Relaxed point defects in Ba10As2Se7 (P21/c)

Each is one defect in a periodic cell, named by the atoms that it adds and removes. Nearby atoms may have rearranged, and its site needn't be the most stable one. Unless it was free, the lattice is the bulk crystal's, which may come from another functional.

One Se vacancy (As16Ba80Se55), relaxed in r2SCAN:
151
Lattice="5.475 0 8.9633 5.3638 0 -17.9256 0 39.4035 0" pbc="T T T"
Ba 5.366 39.393 -17.897
Ba 5.351 4.046 -15.45
Ba 5.377 15.701 -15.511
As 5.41 26.837 -15.485
Se 5.373 32.378 -15.467
Se 6.731 18.7 -15.099
Se 6.741 1 -15.049
Ba 7.023 29.581 -14.988
Ba 4.028 39.395 -13.419
Ba 5.451 7.881 -13.017
Ba 5.427 11.82 -13.007
Se 5.379 22.708 -13.048
Se 5.39 36.398 -13.024
Se 6.761 14.714 -12.657
Ba 6.682 25.706 -12.703
Se 6.809 5.017 -12.569
Ba 6.664 33.402 -12.597
Ba 8.114 1.993 -12.198
Ba 8.104 17.715 -12.243
As 8.504 29.55 -12.102
Ba 4.042 3.997 -10.977
Ba 4.005 15.649 -11.029
Se 4.029 26.731 -11.014
As 4.071 32.272 -10.975
Se 5.399 1.006 -10.567
Se 5.388 18.699 -10.616
Ba 5.681 29.524 -10.503
As 6.323 9.839 -10.314
Ba 6.749 21.705 -10.201
Ba 6.757 37.405 -10.168
Ba 8.199 13.736 -9.817
Se 8.076 24.73 -9.813
Se 8.096 34.408 -9.758
Ba 8.176 6.008 -9.672
Se 9.496 3.011 -9.361
Se 9.472 16.718 -9.385
Ba 9.413 27.594 -9.36
Ba 9.43 31.517 -9.413
Ba 2.686 -0.002 -8.941
Ba 4.114 11.821 -8.599
Se 4.04 22.706 -8.582
Ba 4.089 7.893 -8.48
Se 4.045 36.401 -8.527
Ba 5.349 33.395 -8.191
Se 5.439 5.007 -8.133
Se 5.44 14.691 -8.149
Ba 5.314 25.694 -8.147
Ba 6.765 17.71 -7.765
Ba 6.773 1.994 -7.713
As 7.166 29.572 -7.62
Ba 7.893 9.846 -7.462
Se 8.127 20.721 -7.352
Se 8.129 38.399 -7.312
Se 9.483 12.675 -6.955
As 9.458 7.063 -6.883
Ba 9.509 23.766 -6.937
Ba 9.484 35.401 -6.905
Ba 2.671 4.061 -6.503
Ba 2.696 15.707 -6.541
As 2.728 26.837 -6.523
Se 2.692 32.377 -6.504
Se 4.053 1.014 -6.089
Se 4.05 18.701 -6.132
Ba 4.342 29.58 -6.026
As 5.044 9.844 -5.827
Ba 5.409 21.699 -5.727
Ba 5.415 37.401 -5.68
Ba 6.863 5.985 -5.282
Ba 6.836 13.695 -5.261
Se 6.749 24.703 -5.311
Se 6.74 34.383 -5.299
Ba 8.088 27.59 -4.961
Se 8.135 2.987 -4.851
Se 8.135 16.702 -4.922
Ba 8.074 31.515 -4.85
Ba 9.495 19.703 -4.504
Ba 1.345 39.393 -4.464
Ba 2.841 7.913 -4.107
Se 2.697 22.712 -4.086
Se 2.708 36.401 -4.062
Ba 2.738 11.817 -4.036
Se 4.086 14.702 -3.694
Ba 4 25.708 -3.74
Se 4.088 5.013 -3.613
Ba 3.982 33.403 -3.635
Ba 5.424 17.708 -3.279
Ba 5.437 1.992 -3.238
As 5.822 29.55 -3.14
Ba 6.524 9.833 -2.938
Se 6.782 20.711 -2.874
Se 6.791 38.389 -2.826
As 8.114 12.588 -2.471
Ba 8.137 23.702 -2.462
Se 8.14 7.019 -2.412
Ba 8.175 35.339 -2.419
Ba 1.325 15.655 -2.07
Se 1.347 26.733 -2.051
Ba 1.388 3.943 -2.006
As 1.39 32.273 -2.012
Se 2.708 18.704 -1.657
Se 2.715 1 -1.606
Ba 2.999 29.525 -1.541
As 3.687 9.806 -1.347
Ba 4.068 21.706 -1.24
Ba 4.077 37.398 -1.205
Ba 5.517 13.711 -0.85
Se 5.394 24.73 -0.852
Se 5.414 34.405 -0.795
Ba 5.486 6.018 -0.733
Ba 6.749 31.515 -0.451
Se 6.797 3.007 -0.39
Se 6.789 16.705 -0.421
Ba 6.732 27.593 -0.397
Ba 8.152 19.704 -0.021
Ba 1.391 11.78 0.317
Se 1.36 22.71 0.38
Se 1.364 36.397 0.437
Ba 1.399 7.914 0.547
Se 2.739 4.988 0.83
Se 2.744 14.669 0.798
Ba 2.633 25.697 0.816
Ba 2.667 33.391 0.773
Ba 4.078 17.704 1.19
Ba 4.093 1.984 1.255
As 4.483 29.572 1.342
Ba 5.145 9.881 1.562
Se 5.443 20.718 1.608
Se 5.449 38.395 1.651
Se 6.809 12.672 2.017
Ba 6.826 23.765 2.024
As 6.757 7.127 2.083
Ba 6.804 35.399 2.056
As 2.315 9.841 3.143
Ba 2.727 21.699 3.233
Ba 2.734 37.395 3.286
Ba 4.155 5.981 3.635
Ba 4.144 13.724 3.687
Se 4.067 24.703 3.651
Se 4.06 34.38 3.665
Se 5.452 16.716 4.033
Ba 5.406 27.589 4.002
Se 5.459 3.01 4.114
Ba 5.393 31.513 4.113
Ba 6.812 19.709 4.457
Ba 3.814 9.886 6.051
Se 4.1 20.716 6.089
Se 4.114 38.391 6.136
As 5.42 12.629 6.457
Ba 5.455 23.705 6.501
Ba 5.494 35.338 6.544
Ba 5.472 19.709 8.941
